Relaxed structures: Cmcm LaRh(010) on I-42d AgGaSe2(110)

8 cells of LaRh(010) on 3 of AgGaSe2(110), with [001] along [1-10]; the film is strained by +3.6% and +3.2% in the plane and −5.9% along its normal. The learned potential PET-MAD placed the film on the substrate, for up to three pairs of terminations. DFT then relaxed up to 6 Å on each side of the interface, with the rest of the substrate held and the rest of the film rigid, and the same atoms of each slab alone.

The interface (33 Ag, 33 Ga, 32 La, 32 Rh and 66 Se atoms), relaxed in r2SCAN+rVV10:
196
Lattice="5.17 6.6954 0 -15.5914 6.6954 0 0 0 46.08" pbc="T T F"
Se -10.952 6.03 6.96
Se -4.032 6.029 6.96
Se 2.889 6.029 6.96
Se 0 2.494 7.621
Se -8.671 9.19 7.621
Se -1.75 9.19 7.621
Ag -4.598 3.78 8.066
Ag 2.323 3.78 8.066
Ga -9.143 6.889 8.077
Ga -2.223 6.889 8.077
Ga 4.698 6.889 8.077
Ag -6.348 10.475 8.066
Ag -11.84 6.541 9.377
Ag -4.92 6.541 9.377
Ag 2.001 6.541 9.377
Se -7.571 5.835 9.525
Se -0.65 5.835 9.525
Se -9.321 12.53 9.525
Ga -7.823 3.424 9.635
Ga -0.903 3.424 9.635
Ga -9.574 10.119 9.635
Se -3.149 2.532 9.824
Se -11.82 9.227 9.824
Se -4.899 9.227 9.824
Se 0.273 2.64 11.62
Se -8.398 9.336 11.62
Se -1.478 9.336 11.62
Ag -0.018 0.014 11.765
Ga -4.343 3.336 11.755
Se -11.147 5.754 11.846
Se -4.227 5.754 11.846
Se 2.694 5.754 11.846
Ag -8.689 6.709 11.765
Ag -1.768 6.709 11.765
Ga -13.014 10.031 11.755
Ga -6.093 10.031 11.755
Se -3.331 2.408 13.735
Se -12.002 9.103 13.735
Se -5.082 9.103 13.735
Ag -7.796 3.348 13.865
Ag -0.875 3.348 13.865
Ga -12.131 6.695 13.865
Ga -5.211 6.695 13.865
Ga 1.71 6.695 13.865
Ag -9.546 10.043 13.865
Se -7.508 5.961 13.995
Se -0.587 5.961 13.995
Se -9.258 12.657 13.995
Se -10.968 5.961 15.849
Se -4.047 5.961 15.849
Se 2.873 5.961 15.849
Ga 0 0 15.98
Ag -4.335 3.348 15.98
Ag 2.585 3.348 15.98
Ga -8.671 6.695 15.98
Ga -1.75 6.695 15.98
Ag -6.086 10.043 15.98
Se 0.129 2.408 16.11
Se -8.542 9.103 16.11
Se -1.621 9.103 16.11
Se -7.666 5.755 17.964
Se -0.746 5.755 17.964
Se -9.417 12.451 17.964
Ga -7.796 3.348 18.094
Ga -0.875 3.348 18.094
Ag -12.131 6.695 18.094
Ag -5.211 6.695 18.094
Ag 1.71 6.695 18.094
Ga -9.546 10.043 18.094
Se -3.172 2.614 18.224
Se -11.843 9.309 18.224
Se -4.923 9.309 18.224
Se 0.288 2.614 20.079
Se -8.383 9.309 20.079
Se -1.462 9.309 20.079
Ag 0 0 20.209
Ga -4.335 3.348 20.209
Ga 2.585 3.348 20.209
Ag -8.671 6.695 20.209
Ag -1.75 6.695 20.209
Ga -6.086 10.043 20.209
Se -11.127 5.755 20.339
Se -4.206 5.755 20.339
Se 2.714 5.755 20.339
Se -3.331 2.408 22.194
Se -12.002 9.103 22.194
Se -5.082 9.103 22.194
Ag -7.796 3.348 22.324
Ag -0.875 3.348 22.324
Ga -12.131 6.695 22.324
Ga -5.211 6.695 22.324
Ga 1.71 6.695 22.324
Ag -9.546 10.043 22.324
Se -7.508 5.961 22.454
Se -0.587 5.961 22.454
Se -9.258 12.657 22.454
Se -10.921 5.864 24.242
Ga -0.09 0.091 24.345
Ag 2.626 3.611 24.295
Se -3.992 5.952 24.335
Se 0.238 2.478 24.408
Se -8.398 9.005 24.414
Ag -4.29 3.307 24.523
Se 2.75 6.218 24.453
Ga -8.634 6.592 24.52
Ga -1.668 6.729 24.469
Ag -5.918 9.916 24.63
Se -1.615 9.141 24.703
Ag -12.206 7.476 25.851
Se -9.174 12.644 26.13
Ga -9.417 10.249 26.169
Ga -0.913 3.369 26.293
Ag -5.399 6.975 26.288
Se -0.722 5.777 26.484
Se -7.658 5.723 26.612
Se -11.711 9.872 26.593
Ga -2.66 9.934 26.767
Se -3.111 2.618 26.934
Se -4.981 9.424 27.031
Ag 2.322 6.643 27.642
Ag -2.985 6.433 27.68
Se 0.675 2.482 27.948
Se -11.016 6.475 28.026
Se -8.149 9.785 28.143
Ag 4.998 6.573 28.233
Ga -11.617 10.885 28.832
Ag -8.571 7.269 28.914
Se -1.928 8.769 28.871
Ga -5.976 10.986 28.926
Ga -1.604 2.154 28.965
Se -4.878 5.301 29.209
Se 0.728 6.029 29.84
La -4.598 2.417 30.514
La -5.494 8.04 30.489
La -7.992 4.653 30.637
La -2.192 5.714 30.731
La 1.017 3.098 30.85
La -11.233 7.197 30.837
La -8.732 10.512 30.917
La 3.555 6.375 31.07
Rh -11.664 10.167 31.126
Rh -1.858 2.691 31.281
Rh -2.726 8.398 31.305
Rh -5.719 10.92 31.346
Rh -8.22 7.662 31.638
Rh -5.268 5.015 31.713
Rh 0.675 5.998 32.343
Rh -14.186 6.807 32.276
Rh -12.654 8.786 33.19
Rh -6.62 3.367 33.252
Rh -0.84 4.084 33.303
Rh -9.678 5.901 33.287
Rh -3.88 6.88 33.26
Rh -10.553 11.5 33.301
Rh -2.981 1.295 33.373
Rh -6.993 9.409 33.355
La -6.774 6.444 33.899
La -1.008 7.418 33.909
La -4.199 9.743 33.917
La -0.263 1.41 34.047
La -3.56 3.987 33.965
La -12.529 5.507 33.993
La -9.945 8.816 33.991
La 2.361 4.685 34.062
La -6.433 3.489 36.359
La -0.596 4.326 36.359
La -9.684 6 36.359
La -3.848 6.837 36.359
La 1.989 7.673 36.359
La -12.936 8.51 36.359
La -7.099 9.347 36.359
La -10.351 11.858 36.359
Rh -0.263 1.398 36.874
Rh -3.514 3.909 36.874
Rh 2.322 4.746 36.874
Rh -12.602 5.583 36.874
Rh -6.766 6.42 36.874
Rh -0.929 7.257 36.874
Rh -10.017 8.931 36.874
Rh -4.181 9.768 36.874
Rh -4.79 2.217 38.741
Rh 1.047 3.054 38.741
Rh -8.041 4.728 38.741
Rh -2.205 5.565 38.741
Rh 3.632 6.402 38.741
Rh -11.293 7.239 38.741
Rh -5.456 8.075 38.741
Rh -8.708 10.586 38.741
La -1.884 2.642 39.335
La -5.135 5.152 39.335
La 0.701 5.989 39.335
La -14.223 6.826 39.335
La -8.387 7.663 39.335
La -2.55 8.5 39.335
La -11.639 10.174 39.335
La -5.802 11.011 39.335

The strained slab of Cmcm LaRh(010) alone (32 La and 32 Rh atoms), relaxed in r2SCAN+rVV10:
64
Lattice="5.17 6.6954 0 -15.5914 6.6954 0 0 0 21.6" pbc="T T F"
La -4.785 2.257 6.519
La 1.055 3.066 6.537
La -7.941 4.804 6.504
La -2.258 5.626 6.522
La 3.651 6.404 6.536
La -11.228 7.223 6.521
La -5.539 8.017 6.508
La -8.657 10.559 6.52
Rh -5.336 5.265 7.104
Rh 1.09 5.704 7.139
Rh -14.572 7.105 7.141
Rh -8.155 7.559 7.104
Rh -2.292 8.273 7.116
Rh -6.029 11.217 7.117
Rh -2.247 2.919 7.153
Rh -11.248 9.879 7.15
Rh -0.592 4.336 8.936
Rh -12.916 8.491 8.947
Rh -6.457 3.46 8.983
Rh -9.636 5.981 8.964
Rh -3.869 6.843 8.975
Rh 1.99 7.659 8.961
Rh -7.047 9.358 9
Rh -10.322 11.846 8.953
La -4.164 9.761 9.535
La -0.317 1.447 9.575
La -3.562 3.947 9.579
La 2.408 4.683 9.575
La -12.622 5.611 9.562
La -6.752 6.412 9.614
La -0.877 7.214 9.562
La -9.94 8.878 9.579
La -6.417 3.483 11.945
La -0.58 4.32 11.945
La -9.668 5.994 11.945
La -3.832 6.831 11.945
La 2.005 7.668 11.945
La -12.92 8.505 11.945
La -7.083 9.342 11.945
La -10.335 11.852 11.945
Rh -0.247 1.393 12.46
Rh -3.498 3.903 12.46
Rh 2.338 4.74 12.46
Rh -12.587 5.577 12.46
Rh -6.75 6.414 12.46
Rh -0.913 7.251 12.46
Rh -10.002 8.925 12.46
Rh -4.165 9.762 12.46
Rh -4.774 2.211 14.327
Rh 1.063 3.048 14.327
Rh -8.026 4.722 14.327
Rh -2.189 5.559 14.327
Rh 3.648 6.396 14.327
Rh -11.277 7.233 14.327
Rh -5.441 8.07 14.327
Rh -8.692 10.581 14.327
La -1.868 2.636 14.921
La -5.119 5.147 14.921
La 0.717 5.984 14.921
La -14.208 6.821 14.921
La -8.371 7.657 14.921
La -2.535 8.494 14.921
La -11.623 10.168 14.921
La -5.786 11.005 14.921
